Relaxed structures: P-1 Bi4O7(010) on P-3m1 MgBr2(0001)

1 cell of Bi4O7(010) on 4 of MgBr2(0001), with [100] along [1-100]; the film is strained by −0.8% and −2.7% in the plane and +1.7% along its normal. The learned potential PET-MAD placed the film on the substrate, for up to three pairs of terminations. DFT then relaxed up to 6 Å on each side of the interface, with the rest of the substrate held and the rest of the film rigid, and the same atoms of each slab alone.

The interface (32 Bi, 24 Br, 12 Mg and 56 O atoms), relaxed in r2SCAN+rVV10:
124
Lattice="0 6.6227 0 -7.6472 0 0 0 0 57.6" pbc="T T F"
Br -5.733 1.105 6.642
Br -1.91 1.105 6.642
Br -7.645 4.416 6.642
Br -3.821 4.416 6.642
Mg -3.823 0.002 8.145
Mg 0 0.002 8.145
Mg -5.735 3.314 8.145
Mg -1.912 3.314 8.145
Br -7.645 2.209 9.64
Br -3.821 2.209 9.64
Br -5.733 5.52 9.64
Br -1.909 5.52 9.64
Br -5.735 1.104 12.9
Br -1.912 1.104 12.9
Br -3.824 4.415 12.9
Br 0 4.415 12.9
Mg -3.824 0 14.397
Mg 0 0 14.397
Mg -5.735 3.311 14.397
Mg -1.912 3.311 14.397
Br -3.824 2.208 15.894
Br 0 2.208 15.894
Br -5.735 5.519 15.894
Br -1.912 5.519 15.894
Br -5.747 1.106 19.093
Br -1.926 1.116 19.087
Br -3.841 4.423 19.094
Br -0.009 4.41 19.099
Mg -3.833 0.021 20.591
Mg -5.736 3.309 20.598
Mg -1.933 3.324 20.597
Mg -0.021 6.613 20.581
Br -3.828 2.223 22.105
Br -0.013 2.185 22.078
Br -5.74 5.531 22.094
Br -1.944 5.539 22.082
Bi -0.078 4.394 25.047
Bi -5.58 1.027 25.399
O -7.26 6.341 25.694
O -4.109 6.337 25.875
O -6.294 3.387 26.13
O -1.595 3.73 26.21
O -5.55 1.33 27.545
O -3.973 3.891 27.722
O -2.346 1.272 27.875
Bi -3.923 6.302 28.035
Bi -0.204 0.156 28.162
Bi -5.88 3.314 28.229
Bi -2.061 3.262 28.197
O -6.216 5.29 28.608
O -1.747 5.281 28.596
O -0.131 2.655 28.795
O -5.54 2.961 30.246
O -2.412 3.06 30.27
O -7.594 0.303 30.372
O -4.224 0.278 30.662
Bi -2.138 5.723 31.344
Bi -0.119 2.2 31.368
Bi -3.962 2.256 31.574
Bi -5.982 5.775 31.56
O -1.877 1.065 32.286
O -6.16 1.076 32.52
O -3.675 4.912 32.661
O -0.578 4.984 32.679
O -5.964 5.343 34.133
O -7.571 2.735 34.233
O -4.403 2.732 34.425
Bi -2.076 1.573 34.697
Bi -4.052 4.729 34.745
Bi -0.227 4.729 34.74
Bi -6.028 1.265 34.79
O -3.7 0.102 35.06
O -0.533 0.099 35.246
O -2.135 4.111 35.348
O -7.527 4.483 36.802
O -4.424 4.55 36.829
O -1.949 1.763 36.966
O -6.232 1.776 37.192
Bi -4.146 0.584 37.906
Bi -2.127 3.684 37.929
Bi -0.343 0.636 38.121
Bi -5.97 3.74 38.135
O -3.885 2.55 38.847
O -0.521 2.56 39.081
O -5.683 6.396 39.222
O -2.586 6.468 39.241
O -0.325 0.204 40.694
O -1.931 4.22 40.795
O -6.411 4.217 40.986
Bi -4.084 3.058 41.258
Bi -6.06 6.213 41.306
Bi -2.235 6.213 41.302
Bi -0.389 2.749 41.351
O -5.708 1.587 41.621
O -2.541 1.584 41.807
O -4.143 5.595 41.909
O -6.432 6.035 43.39
O -1.888 5.967 43.363
O -3.957 3.248 43.527
O -0.593 3.26 43.754
Bi -6.154 2.069 44.467
Bi -4.135 5.169 44.49
Bi -2.351 2.121 44.682
Bi -0.331 5.224 44.696
O -5.893 4.034 45.409
O -2.513 4.022 45.672
O -0.066 1.264 45.772
O -4.561 1.36 45.789
O -2.337 1.672 47.257
O -3.9 5.65 47.411
O -0.724 5.657 47.434
Bi -4.231 0.995 47.816
Bi -0.409 1.047 47.85
Bi -2.267 4.153 47.901
Bi -6.185 4.62 48
O -0.141 3.038 48.184
O -6.141 0.415 48.313
O -4.552 2.976 48.51
O -0.848 0.568 49.849
O -3.795 0.931 49.923
O -5.993 4.599 50.168
O -2.839 4.602 50.361
Bi -4.535 3.291 50.663
Bi -2.373 6.544 51.02

The strained slab of P-1 Bi4O7(010) alone (32 Bi and 56 O atoms), relaxed in r2SCAN+rVV10:
88
Lattice="0 6.6227 0 -7.6472 0 0 0 0 40.32" pbc="T T F"
Bi -0.07 4.389 7.158
Bi -5.561 1.017 7.536
O -7.236 6.319 7.829
O -4.099 6.333 8.037
O -6.301 3.379 8.259
O -1.581 3.772 8.348
O -5.543 1.335 9.678
O -3.962 3.901 9.865
O -2.333 1.282 10
Bi -3.913 6.309 10.188
Bi -0.193 0.155 10.298
Bi -2.048 3.269 10.333
Bi -5.872 3.318 10.361
O -6.205 5.292 10.755
O -1.738 5.286 10.75
O -0.121 2.659 10.932
O -5.526 2.955 12.379
O -2.399 3.057 12.407
O -7.58 0.305 12.508
O -4.209 0.278 12.809
Bi -0.105 2.2 13.508
Bi -2.124 5.723 13.484
Bi -3.948 2.256 13.713
Bi -5.968 5.775 13.7
O -1.864 1.065 14.426
O -6.147 1.076 14.66
O -3.661 4.912 14.801
O -0.565 4.984 14.819
O -5.95 5.343 16.273
O -7.557 2.735 16.373
O -4.389 2.732 16.565
Bi -2.062 1.573 16.837
Bi -6.015 1.265 16.93
Bi -4.038 4.729 16.885
Bi -0.214 4.729 16.881
O -3.686 0.102 17.2
O -0.519 0.099 17.386
O -2.122 4.111 17.488
O -7.514 4.483 18.942
O -4.41 4.55 18.969
O -1.935 1.763 19.105
O -6.218 1.776 19.332
Bi -4.132 0.584 20.045
Bi -2.113 3.684 20.069
Bi -0.329 0.636 20.261
Bi -5.956 3.74 20.274
O -3.872 2.55 20.987
O -0.508 2.56 21.221
O -5.669 6.396 21.362
O -2.573 6.468 21.381
O -0.311 0.204 22.834
O -1.918 4.22 22.934
O -6.397 4.217 23.126
Bi -4.07 3.058 23.398
Bi -6.046 6.213 23.446
Bi -2.222 6.213 23.442
Bi -0.376 2.749 23.491
O -5.694 1.587 23.761
O -2.527 1.584 23.947
O -4.13 5.595 24.049
O -6.418 6.035 25.53
O -1.875 5.967 25.503
O -3.944 3.248 25.667
O -0.579 3.26 25.893
Bi -6.14 2.069 26.607
Bi -4.121 5.169 26.63
Bi -2.337 2.121 26.822
Bi -0.317 5.224 26.836
O -5.88 4.034 27.548
O -2.499 4.022 27.812
O -0.052 1.264 27.912
O -4.547 1.36 27.929
O -2.323 1.672 29.396
O -3.886 5.65 29.551
O -0.711 5.657 29.574
Bi -4.217 0.995 29.955
Bi -0.395 1.047 29.99
Bi -2.253 4.153 30.041
Bi -6.171 4.62 30.139
O -0.128 3.038 30.324
O -6.128 0.415 30.453
O -4.538 2.976 30.649
O -0.835 0.568 31.988
O -3.782 0.931 32.063
O -5.979 4.599 32.308
O -2.826 4.602 32.501
Bi -4.522 3.291 32.803
Bi -2.359 6.544 33.16

The interface (32 Bi, 24 Br, 12 Mg and 56 O atoms), relaxed in r2SCAN+rVV10:
124
Lattice="0 6.6227 0 -7.6472 0 0 0 0 57.6" pbc="T T F"
Br -5.733 1.105 6.615
Br -1.91 1.105 6.615
Br -7.645 4.416 6.615
Br -3.821 4.416 6.615
Mg -3.823 0.002 8.118
Mg 0 0.002 8.118
Mg -5.735 3.314 8.118
Mg -1.912 3.314 8.118
Br -7.645 2.209 9.613
Br -3.821 2.209 9.613
Br -5.733 5.52 9.613
Br -1.909 5.52 9.613
Br -5.735 1.104 12.873
Br -1.912 1.104 12.873
Br -3.824 4.415 12.873
Br 0 4.415 12.873
Mg -3.824 0 14.37
Mg 0 0 14.37
Mg -5.735 3.311 14.37
Mg -1.912 3.311 14.37
Br -3.824 2.208 15.867
Br 0 2.208 15.867
Br -5.735 5.519 15.867
Br -1.912 5.519 15.867
Br -5.709 1.178 19.048
Br -1.873 1.178 19.049
Br -7.616 4.485 19.084
Br -3.79 4.474 19.062
Mg -3.788 0.091 20.523
Mg -7.614 0.084 20.557
Mg -5.698 3.369 20.577
Mg -1.882 3.37 20.58
Br -5.667 5.61 22.038
Br -1.907 5.608 22.045
Br -7.613 2.261 22.074
Br -3.79 2.268 22.069
Bi -7.588 4.885 24.969
Bi -3.79 4.566 25.4
O -7.579 0.071 25.776
O -3.792 6.528 25.788
O -1.582 4.112 26.048
O -5.977 4.145 26.108
O -3.759 4.266 27.531
O -5.347 1.851 27.679
O -2.146 1.825 27.751
Bi -7.545 0.619 27.933
Bi -3.775 0.401 27.97
Bi -1.815 3.773 28.205
Bi -5.687 3.778 28.256
O -1.485 5.753 28.477
O -5.966 5.762 28.586
O -7.579 3.136 28.734
O -2.252 3.576 30.214
O -5.317 3.543 30.271
O -7.351 0.785 30.373
O -3.987 0.78 30.588
Bi -7.542 2.679 31.341
Bi -1.913 6.201 31.318
Bi -3.737 2.734 31.547
Bi -5.757 6.253 31.534
O -1.653 1.544 32.26
O -5.936 1.554 32.494
O -3.45 5.39 32.635
O -0.354 5.462 32.653
O -5.739 5.821 34.106
O -7.346 3.214 34.207
O -4.178 3.211 34.398
Bi -1.851 2.052 34.671
Bi -3.827 5.207 34.718
Bi -0.003 5.207 34.714
Bi -5.804 1.743 34.764
O -3.475 0.581 35.034
O -0.308 0.578 35.22
O -1.911 4.589 35.321
O -7.303 4.961 36.776
O -4.199 5.029 36.803
O -1.724 2.242 36.939
O -6.007 2.254 37.166
Bi -3.921 1.063 37.879
Bi -1.902 4.163 37.902
Bi -0.118 1.115 38.095
Bi -5.745 4.219 38.108
O -3.661 3.028 38.821
O -0.297 3.039 39.055
O -5.458 0.252 39.196
O -2.362 0.324 39.214
O -0.1 0.683 40.667
O -1.707 4.698 40.768
O -6.186 4.695 40.959
Bi -3.86 3.536 41.232
Bi -5.835 0.069 41.28
Bi -2.011 0.069 41.275
Bi -0.165 3.228 41.325
O -5.483 2.065 41.595
O -2.316 2.062 41.781
O -3.919 6.074 41.883
O -1.664 6.446 43.337
O -6.207 6.513 43.364
O -3.732 3.726 43.5
O -0.368 3.739 43.727
Bi -5.929 2.547 44.44
Bi -3.91 5.647 44.464
Bi -2.126 2.599 44.656
Bi -0.106 5.703 44.669
O -5.669 4.513 45.382
O -2.311 4.497 45.62
O -4.351 1.728 45.718
O -7.421 1.704 45.77
O -2.086 2.131 47.246
O -3.707 6.136 47.428
O -0.502 6.14 47.514
Bi -3.98 1.499 47.744
Bi -0.2 1.5 47.791
Bi -5.882 4.894 48.019
Bi -2.109 4.645 48.083
O -7.531 3.456 48.226
O -4.293 3.431 48.301
O -5.905 1.016 48.488
O -3.694 1.134 49.92
O -0.445 1.164 49.965
O -5.877 5.364 50.19
O -2.088 5.189 50.253
Bi -5.878 0.696 50.617
Bi -2.082 0.375 51.056

The strained slab of P-1 Bi4O7(010) alone (32 Bi and 56 O atoms), relaxed in r2SCAN+rVV10:
88
Lattice="0 6.6227 0 -7.6472 0 0 0 0 40.32" pbc="T T F"
Bi -7.574 4.924 7.098
Bi -3.78 4.589 7.56
O -7.567 0.087 7.947
O -3.784 6.543 7.97
O -1.553 4.145 8.197
O -5.977 4.173 8.253
O -3.748 4.275 9.682
O -5.341 1.87 9.835
O -2.135 1.846 9.902
Bi -3.765 0.421 10.138
Bi -7.536 0.635 10.095
Bi -5.679 3.795 10.411
Bi -1.8 3.791 10.359
O -1.48 5.771 10.646
O -5.954 5.777 10.748
O -7.568 3.154 10.9
O -5.303 3.553 12.428
O -2.24 3.585 12.37
O -7.337 0.797 12.54
O -3.973 0.792 12.757
Bi -7.527 2.691 13.505
Bi -1.899 6.214 13.482
Bi -3.723 2.747 13.711
Bi -5.743 6.266 13.697
O -1.638 1.556 14.423
O -5.921 1.567 14.657
O -3.436 5.403 14.798
O -0.339 5.475 14.817
O -5.725 5.833 16.27
O -7.332 3.226 16.37
O -4.164 3.223 16.562
Bi -1.837 2.064 16.834
Bi -5.789 1.756 16.927
Bi -7.636 5.22 16.878
Bi -3.813 5.219 16.882
O -3.461 0.593 17.197
O -0.294 0.59 17.383
O -1.896 4.601 17.485
O -7.288 4.973 18.939
O -4.185 5.041 18.966
O -1.71 2.254 19.103
O -5.993 2.266 19.329
Bi -3.907 1.075 20.043
Bi -1.888 4.175 20.066
Bi -0.104 1.127 20.258
Bi -5.731 4.231 20.272
O -3.646 3.041 20.985
O -0.282 3.051 21.218
O -5.444 0.264 21.359
O -2.347 0.336 21.378
O -0.086 0.695 22.831
O -1.692 4.711 22.932
O -6.172 4.708 23.123
Bi -5.821 0.081 23.443
Bi -1.996 0.081 23.439
Bi -3.845 3.549 23.395
Bi -0.15 3.24 23.488
O -5.469 2.077 23.758
O -2.302 2.075 23.944
O -3.904 6.086 24.046
O -6.193 6.525 25.527
O -1.649 6.458 25.5
O -3.718 3.739 25.664
O -0.354 3.751 25.891
Bi -5.915 2.56 26.604
Bi -3.896 5.66 26.627
Bi -2.112 2.612 26.819
Bi -0.092 5.715 26.833
O -5.654 4.525 27.546
O -2.296 4.509 27.783
O -7.407 1.716 27.934
O -4.336 1.74 27.881
O -2.071 2.144 29.409
O -3.692 6.148 29.592
O -0.487 6.152 29.677
Bi -3.966 1.512 29.907
Bi -0.186 1.512 29.954
Bi -2.094 4.657 30.246
Bi -5.867 4.906 30.182
O -7.517 3.468 30.389
O -4.278 3.443 30.464
O -5.891 1.028 30.651
O -3.679 1.146 32.084
O -0.431 1.176 32.129
O -2.074 5.201 32.417
O -5.862 5.377 32.353
Bi -5.864 0.708 32.78
Bi -2.068 0.387 33.219
